Relaxed point defects in InSBr (R3m)

Each is one defect in a periodic cell, named by the atoms that it adds and removes. Nearby atoms may have rearranged, and its site needn't be the most stable one. Unless it was free, the lattice is the bulk crystal's, which may come from another functional.

F in place of one S atom (Br16FIn16S15, charge -1), loosely relaxed in r2SCAN+rVV10:
48
Lattice="7.6699 -4.4282 -6.1847 0 8.8564 -6.1847 7.6699 4.4282 6.1847" pbc="T T T"
In 7.657 4.429 -12.349
Br 5.665 5.587 -10.576
Br 7.603 2.288 -10.457
Br 9.486 5.544 -10.449
In 6.158 5.236 -7.527
S 5.821 1.193 -7.353
S 9.545 7.626 -7.36
S 1.856 7.756 -7.386
S 7.64 -2.198 -7.332
S 13.385 7.752 -7.331
S 9.561 1.102 -7.228
S 11.477 4.43 -7.234
F 8.369 4.028 -6.813
In 3.852 2.316 -6.201
In 7.573 8.748 -6.224
In 9.562 -1.133 -6.078
In 11.505 2.2 -6.06
In 1.952 5.571 -6.107
In 13.41 5.552 -6.084
In 3.803 8.776 -6.134
In 7.683 2.166 -5.939
In 9.646 5.538 -5.92
Br 3.84 0.011 -4.375
Br 5.801 3.302 -4.404
Br 7.707 6.592 -4.41
Br 9.599 9.956 -4.381
Br 7.663 -0.06 -4.251
Br 11.525 -0.027 -4.254
Br 1.932 3.321 -4.279
Br 13.435 3.299 -4.253
Br 3.7 6.708 -4.334
Br 5.756 9.928 -4.304
Br 11.544 6.674 -4.233
Br 9.66 3.276 -4.141
S 5.65 -0.945 -1.326
S 11.255 8.814 -1.328
S 7.656 2.181 -1.151
S 11.469 2.227 -1.212
S 3.782 2.2 -1.102
S 5.74 5.526 -1.109
S 9.582 5.528 -1.147
S 7.635 8.891 -1.09
In 11.419 0.002 -0.042
In 5.74 3.276 0.049
In 9.554 3.321 0.033
In 13.375 3.38 -0.032
In 7.685 6.655 0.05
Br 7.662 4.431 1.888

F in place of one S atom (Br16FIn16S15, charge -3), loosely relaxed in r2SCAN+rVV10:
48
Lattice="7.6699 -4.4282 -6.1847 0 8.8564 -6.1847 7.6699 4.4282 6.1847" pbc="T T T"
In 7.649 4.467 -12.297
Br 7.676 2.255 -10.472
Br 5.805 5.547 -10.48
Br 9.564 5.536 -10.47
S 7.707 -2.208 -7.356
S 5.682 1.077 -7.435
S 3.796 4.48 -7.366
F 7.039 4.83 -7.411
S 5.689 7.786 -7.366
S 9.588 7.818 -7.446
S 13.468 7.759 -7.37
S 1.887 7.786 -7.35
In 9.333 5.247 -6.371
In 7.807 2.534 -6.289
In 9.606 -1.023 -6.172
In 3.898 2.23 -6.201
In 11.473 2.279 -6.193
In 13.38 5.535 -6.166
In 7.698 8.811 -6.222
In 11.481 8.767 -6.164
In 5.814 -1.032 -6.145
In 1.887 5.571 -6.142
In 5.634 5.617 -6.084
In 3.799 8.892 -6.132
Br 11.576 -0.176 -4.285
Br 7.695 -0.088 -4.333
Br 3.835 0.023 -4.287
Br 1.929 3.324 -4.33
Br 13.608 3.365 -4.296
Br 5.498 3.522 -4.266
Br 3.71 6.736 -4.294
Br 7.39 6.75 -4.28
Br 11.602 6.692 -4.34
Br 5.773 9.977 -4.334
Br 9.575 9.958 -4.31
Br 10.125 3.043 -4.05
S 2.129 5.445 -1.337
S 4.052 8.783 -1.345
S 3.832 2.197 -1.173
S 7.674 2.228 -1.155
S 9.597 5.549 -1.153
S 7.687 8.9 -1.17
S 11.567 2.18 -1.067
S 5.775 5.531 -1.08
In 9.62 3.32 0.031
In 5.744 3.306 0.064
In 7.691 6.68 0.057
Br 7.747 4.389 1.898

F in place of one S atom (Br16FIn16S15, charge -2, atomic moments summing to 0.7 μB), loosely relaxed in r2SCAN+rVV10:
48
Lattice="7.6699 -4.4282 -6.1847 0 8.8564 -6.1847 7.6699 4.4282 6.1847" pbc="T T T"
Br 7.68 2.26 -10.483
Br 5.803 5.549 -10.483
Br 9.569 5.539 -10.471
S 9.742 1.058 -7.457
S 11.628 4.368 -7.461
S 7.698 -2.199 -7.366
S 5.787 1.156 -7.372
S 3.775 4.483 -7.384
F 7.046 4.826 -7.412
S 9.569 7.681 -7.375
S 13.447 7.748 -7.363
S 1.88 7.787 -7.353
S 5.683 7.802 -7.379
In 7.839 2.577 -6.351
In 9.31 5.187 -6.406
In 9.586 -1.035 -6.152
In 3.897 2.25 -6.197
In 7.687 8.807 -6.214
In 7.639 -4.386 -6.128
In 5.823 -1.03 -6.136
In 11.494 2.252 -6.129
In 13.364 5.535 -6.144
In 5.602 5.635 -6.116
In 11.477 8.76 -6.144
Br 11.58 -0.141 -4.297
Br 3.854 0.035 -4.315
Br 7.713 -0.013 -4.34
Br 1.946 3.332 -4.329
Br 13.599 3.351 -4.292
Br 5.613 3.501 -4.322
Br 3.729 6.727 -4.306
Br 7.465 6.671 -4.343
Br 11.583 6.671 -4.325
Br 9.572 9.94 -4.32
Br 5.767 9.954 -4.334
Br 10.063 3.09 -4.042
S 3.83 2.228 -1.166
S 7.684 2.208 -1.168
S 9.616 5.548 -1.157
S 7.655 8.888 -1.166
S 11.568 2.177 -1.069
S 5.774 5.537 -1.088
In 3.79 0.048 0.042
In 9.618 3.316 0.026
In 9.538 10 0.032
In 5.765 3.304 0.056
In 7.701 6.672 0.053
Br 7.749 4.399 1.892

F in place of one S atom (Br16FIn16S15, atomic moments summing to 0.7 μB), loosely relaxed in r2SCAN+rVV10:
48
Lattice="7.6699 -4.4282 -6.1847 0 8.8564 -6.1847 7.6699 4.4282 6.1847" pbc="T T T"
Br 7.661 2.227 -10.543
Br 5.767 5.529 -10.528
Br 9.559 5.527 -10.539
S 5.739 7.824 -7.453
S 7.657 -2.21 -7.385
S 3.743 4.371 -7.444
S 13.399 7.738 -7.4
S 1.888 7.751 -7.411
S 5.819 1.178 -7.327
S 9.533 1.162 -7.31
S 11.417 4.415 -7.312
S 9.56 7.637 -7.34
F 7.954 4.249 -6.72
In 9.57 -1.106 -6.173
In 3.828 2.227 -6.171
In 5.746 5.517 -6.246
In 13.403 5.534 -6.19
In 7.646 8.825 -6.188
In 11.488 8.837 -6.196
In 9.625 5.526 -5.954
In 7.685 2.166 -5.937
Br 3.845 -0.028 -4.354
Br 3.77 6.662 -4.369
Br 5.747 9.956 -4.35
Br 9.611 9.958 -4.364
Br 7.693 -0.091 -4.281
Br 11.5 0.002 -4.331
Br 5.788 3.173 -4.263
Br 1.908 3.32 -4.338
Br 13.405 3.311 -4.346
Br 11.595 6.644 -4.288
Br 7.816 6.667 -4.275
Br 9.599 3.305 -4.237
S 3.802 2.226 -1.197
S 7.678 2.191 -1.178
S 11.504 2.196 -1.203
S 5.749 5.52 -1.202
S 9.595 5.507 -1.179
S 7.632 8.843 -1.194
In 3.816 -0.013 -0.026
In 15.321 -0.004 -0.01
In 5.745 3.3 -0.005
In 9.589 3.301 0.019
In 13.414 3.332 -0.009
In 3.854 6.609 0.024
In 7.675 6.629 0.001
In 9.575 9.964 -0.025
Br 7.656 4.424 1.839

F in place of one S atom (Br32FIn32S31, charge +1), relaxed in r2SCAN+rVV10:
96
Lattice="-7.6699 -4.4282 12.3693 0 8.8564 12.3693 -7.6699 4.4282 -12.3693" pbc="T T T"
In -7.673 4.429 -12.336
F -7.675 4.427 -6.585
In -7.671 2.179 -5.907
In -9.613 5.548 -5.914
In -5.721 5.552 -5.909
Br -9.546 3.344 -4.228
Br -5.787 3.344 -4.233
Br -7.665 6.599 -4.232
S -11.505 2.215 -1.14
S -7.673 2.218 -1.114
S -3.841 2.216 -1.137
S -9.586 5.533 -1.118
S -5.759 5.534 -1.113
S -7.671 8.854 -1.139
In -11.511 -0.002 0.057
In -7.673 -0.006 0.065
In -3.835 -0.004 0.054
In -13.428 3.319 0.055
In -9.596 3.319 0.086
In -5.748 3.318 0.088
In -1.915 3.319 0.056
In -11.511 6.644 0.064
In -3.831 6.648 0.067
In -7.673 6.65 0.087
In -9.591 9.966 0.055
In -5.753 9.968 0.058
Br -13.436 1.103 1.893
Br -9.592 1.103 1.907
Br -5.737 1.099 1.906
Br -1.899 1.101 1.89
Br -11.515 4.43 1.907
Br -7.665 4.433 1.915
Br -3.813 4.431 1.906
Br -9.589 7.769 1.908
Br -5.745 7.767 1.908
Br -7.668 11.094 1.892
S -7.67 -0.007 5.014
S -9.596 3.316 5.021
S -5.747 3.317 5.021
S -11.51 6.645 5.014
S -7.671 6.649 5.024
S -3.831 6.643 5.018
S -11.615 0.006 5.087
S -3.727 0.004 5.088
S -13.469 3.223 5.088
S -1.871 3.223 5.088
S -9.527 10.053 5.088
S -5.815 10.052 5.09
In -7.67 -2.223 6.208
In -9.596 1.102 6.208
In -5.743 1.103 6.208
In -11.511 4.423 6.21
In -7.67 4.427 6.233
In -3.828 4.419 6.211
In -13.427 7.751 6.21
In -9.587 7.758 6.211
In -5.753 7.758 6.213
In -1.912 7.751 6.21
Br -9.594 -1.1 8.046
Br -5.733 -1.099 8.047
Br -7.666 2.203 8.042
Br -13.418 5.524 8.048
Br -9.596 5.546 8.044
Br -5.734 5.546 8.045
Br -1.906 5.523 8.048
Br -11.47 2.234 8.127
Br -3.862 2.236 8.127
Br -7.664 8.819 8.13
Br -11.489 8.867 8.051
Br -3.838 8.87 8.05
S -7.673 -2.21 11.21
S -9.596 1.103 11.222
S -5.752 1.103 11.221
S -11.514 4.427 11.221
S -7.675 4.428 11.214
S -3.834 4.425 11.22
S -13.422 7.747 11.212
S -1.925 7.746 11.21
S -9.593 7.754 11.222
S -5.756 7.754 11.22
In -7.673 2.212 12.41
In -9.593 5.536 12.412
In -5.753 5.536 12.41
Br -5.754 3.329 14.25
Br -7.666 0.002 14.263
Br -9.575 3.331 14.253
Br -11.504 6.65 14.267
Br -7.667 6.638 14.252
Br -3.829 6.647 14.262
S -7.671 2.224 17.359
S -9.578 5.527 17.357
S -5.763 5.528 17.357
In -7.669 0.044 18.59
In -11.465 6.618 18.589
In -3.875 6.616 18.592
Br -7.662 4.432 20.406

F in place of one S atom (Br16FIn16S15, charge +1), relaxed in HSE06:
48
Lattice="7.6699 -4.4282 -6.1847 0 8.8564 -6.1847 7.6699 4.4282 6.1847" pbc="T T T"
Br 7.668 2.217 -10.579
Br 5.757 5.528 -10.571
Br 9.585 5.528 -10.577
S 7.672 -2.224 -7.388
S 1.933 7.718 -7.391
S 13.413 7.72 -7.391
S 5.819 1.172 -7.301
S 9.526 1.174 -7.304
S 3.944 4.413 -7.313
S 11.395 4.415 -7.308
S 5.801 7.631 -7.311
S 9.549 7.634 -7.305
F 7.665 4.41 -6.624
In 3.843 8.825 -6.212
In 11.507 8.831 -6.208
In 5.727 5.533 -5.963
In 7.672 2.16 -5.947
In 9.623 5.538 -5.948
Br 3.848 0.005 -4.381
Br 11.486 0.007 -4.386
Br 1.94 3.33 -4.388
Br 13.402 3.33 -4.388
Br 5.754 9.944 -4.389
Br 9.586 9.943 -4.386
Br 7.667 -0.053 -4.297
Br 5.809 3.345 -4.29
Br 9.53 3.343 -4.294
Br 7.671 6.58 -4.302
Br 3.8 6.663 -4.311
Br 11.537 6.662 -4.298
S 3.844 2.194 -1.193
S 7.673 2.198 -1.203
S 11.503 2.197 -1.192
S 5.756 5.511 -1.211
S 9.588 5.512 -1.204
S 7.672 8.823 -1.195
In 7.672 0.014 -0.011
In 1.915 3.309 -0.028
In 5.758 3.306 -0.013
In 9.587 3.304 -0.008
In 13.431 3.307 -0.021
In 3.867 6.605 -0.014
In 7.67 6.614 -0.014
In 11.479 6.605 -0.008
In 5.745 9.941 -0.034
In 9.599 9.94 -0.031
Br 7.669 4.433 1.804
In 7.674 4.405 6.153

F in place of one S atom (Br16FIn16S15, atomic moments summing to 0.7 μB), loosely relaxed in HSE06:
48
Lattice="7.6699 -4.4282 -6.1847 0 8.8564 -6.1847 7.6699 4.4282 6.1847" pbc="T T T"
Br 7.681 2.224 -10.551
Br 5.775 5.528 -10.552
Br 9.585 5.533 -10.561
S 7.687 -2.215 -7.369
S 11.606 4.366 -7.433
S 1.949 7.73 -7.381
S 13.454 7.748 -7.406
S 9.606 7.834 -7.441
S 5.808 1.164 -7.279
S 9.515 1.171 -7.321
S 3.927 4.415 -7.284
S 5.786 7.626 -7.318
F 7.376 4.239 -6.693
In 9.628 5.538 -6.258
In 5.775 -1.107 -6.174
In 11.499 2.218 -6.171
In 1.943 5.526 -6.18
In 0.023 8.842 -6.201
In 3.863 8.835 -6.209
In 7.693 8.819 -6.181
In 7.662 2.168 -5.932
In 5.726 5.518 -5.941
Br 11.496 -0.032 -4.368
Br 13.427 3.326 -4.366
Br 11.586 6.677 -4.387
Br 5.719 9.962 -4.369
Br 9.599 9.96 -4.358
Br 7.643 -0.092 -4.286
Br 3.83 0 -4.347
Br 9.554 3.187 -4.271
Br 1.925 3.306 -4.345
Br 3.758 6.651 -4.297
Br 7.535 6.682 -4.284
Br 5.748 3.309 -4.226
S 3.845 2.198 -1.194
S 7.661 2.183 -1.168
S 11.533 2.229 -1.174
S 5.74 5.507 -1.159
S 9.589 5.506 -1.189
S 7.716 8.831 -1.17
In 11.533 -0.012 -0.027
In 1.933 3.331 -0.028
In 5.757 3.299 0.021
In 9.585 3.29 -0.003
In 7.668 6.615 -0.001
In 11.476 6.607 0.025
In 5.776 9.965 -0.033
Br 7.685 4.433 1.833

F in place of one S atom (Br16FIn16S15, charge -1), relaxed in HSE06:
48
Lattice="7.6699 -4.4282 -6.1847 0 8.8564 -6.1847 7.6699 4.4282 6.1847" pbc="T T T"
Br 5.653 5.6 -10.592
Br 7.592 2.293 -10.475
Br 9.476 5.552 -10.47
In 6.146 5.241 -7.543
S 1.851 7.759 -7.37
S 7.641 -2.196 -7.327
S 5.827 1.188 -7.347
S 9.552 7.621 -7.348
S 13.375 7.75 -7.325
S 9.562 1.105 -7.208
S 11.475 4.427 -7.215
F 8.374 4.017 -6.767
In 3.861 2.309 -6.204
In 7.581 8.746 -6.23
In 15.315 8.859 -6.177
In 9.559 -1.132 -6.082
In 11.509 2.198 -6.062
In 1.955 5.574 -6.112
In 13.409 5.552 -6.091
In 3.806 8.771 -6.141
In 7.685 2.152 -5.921
In 9.65 5.536 -5.909
Br 3.851 0.002 -4.39
Br 5.814 3.297 -4.415
Br 7.729 6.603 -4.412
Br 9.609 9.959 -4.389
Br 7.658 -0.07 -4.253
Br 11.527 -0.028 -4.264
Br 1.928 3.321 -4.298
Br 13.444 3.304 -4.265
Br 3.663 6.736 -4.333
Br 11.557 6.684 -4.252
Br 5.76 9.934 -4.317
Br 9.663 3.271 -4.142
S 5.658 -0.928 -1.321
S 11.243 8.798 -1.315
S 11.459 2.233 -1.221
S 3.778 2.197 -1.078
S 7.659 2.181 -1.129
S 5.74 5.522 -1.092
S 9.588 5.527 -1.124
S 7.637 8.885 -1.061
In 11.417 0.014 -0.061
In 13.368 3.375 -0.057
In 5.737 3.274 0.044
In 9.556 3.318 0.034
In 7.685 6.646 0.05
Br 7.662 4.422 1.878

F in place of one S atom (Br16FIn16S15, charge -2, atomic moments summing to 0.7 μB), loosely relaxed in HSE06:
48
Lattice="7.6699 -4.4282 -6.1847 0 8.8564 -6.1847 7.6699 4.4282 6.1847" pbc="T T T"
In 7.636 4.468 -12.309
Br 7.696 2.249 -10.491
Br 5.809 5.545 -10.493
Br 9.587 5.538 -10.479
S 9.761 1.04 -7.459
S 11.652 4.347 -7.457
S 5.775 1.138 -7.353
S 3.758 4.484 -7.375
F 7.005 4.859 -7.407
S 9.571 7.701 -7.364
S 5.671 7.813 -7.37
S 7.698 -2.205 -7.347
S 13.445 7.747 -7.344
S 1.881 7.792 -7.332
In 7.849 2.572 -6.385
In 9.321 5.187 -6.438
In 9.586 -1.037 -6.154
In 3.892 2.252 -6.206
In 13.369 5.53 -6.151
In 7.679 8.807 -6.221
In 5.825 -1.036 -6.134
In 11.498 2.239 -6.131
In 5.576 5.65 -6.115
In 11.475 8.759 -6.146
Br 7.711 -0.04 -4.355
Br 7.44 6.687 -4.365
Br 11.581 -0.168 -4.291
Br 3.855 0.039 -4.327
Br 1.942 3.343 -4.337
Br 13.624 3.366 -4.292
Br 5.586 3.518 -4.348
Br 3.711 6.745 -4.304
Br 11.615 6.691 -4.344
Br 9.571 9.938 -4.329
Br 5.765 9.961 -4.334
Br 10.102 3.073 -4.066
S 3.828 2.226 -1.15
S 7.676 2.212 -1.147
S 5.788 5.529 -1.063
S 9.604 5.547 -1.138
S 7.665 8.883 -1.148
S 11.563 2.179 -1.04
In 3.792 0.054 0.041
In 9.612 3.316 0.024
In 9.538 10.003 0.028
In 5.758 3.3 0.063
In 7.702 6.674 0.061
Br 7.756 4.395 1.887

F in place of one S atom (Br16FIn16S15, charge -3), loosely relaxed in HSE06:
48
Lattice="7.6699 -4.4282 -6.1847 0 8.8564 -6.1847 7.6699 4.4282 6.1847" pbc="T T T"
In 7.647 4.466 -12.294
Br 7.689 2.259 -10.489
Br 5.81 5.538 -10.492
Br 9.572 5.523 -10.476
S 5.647 1.049 -7.43
F 6.993 4.857 -7.419
S 9.59 7.869 -7.445
S 7.704 -2.217 -7.338
S 3.78 4.485 -7.349
S 1.884 7.785 -7.323
S 5.678 7.797 -7.343
S 13.466 7.756 -7.344
In 9.356 5.261 -6.393
In 7.799 2.522 -6.299
In 9.603 -1.03 -6.177
In 3.895 2.235 -6.211
In 11.465 2.273 -6.222
In 13.384 5.525 -6.175
In 7.694 8.815 -6.227
In 11.479 8.767 -6.159
In 5.818 -1.035 -6.143
In 1.886 5.571 -6.14
In 5.623 5.623 -6.086
Br 7.694 -0.107 -4.351
Br 11.617 6.703 -4.363
Br 11.577 -0.21 -4.297
Br 3.831 0.035 -4.301
Br 1.93 3.323 -4.339
Br 13.648 3.386 -4.299
Br 5.475 3.538 -4.286
Br 3.692 6.749 -4.312
Br 7.373 6.766 -4.309
Br 5.774 9.975 -4.345
Br 9.567 9.961 -4.311
Br 10.179 3.017 -4.086
S 4.093 8.762 -1.356
S 2.148 5.413 -1.34
S 3.835 2.193 -1.152
S 7.701 8.899 -1.156
S 7.666 2.236 -1.129
S 9.58 5.549 -1.12
S 11.563 2.183 -1.028
S 5.792 5.525 -1.035
In 9.613 3.319 0.041
In 3.796 0.041 0.055
In 5.74 3.3 0.075
In 7.693 6.695 0.07
Br 7.751 4.393 1.896
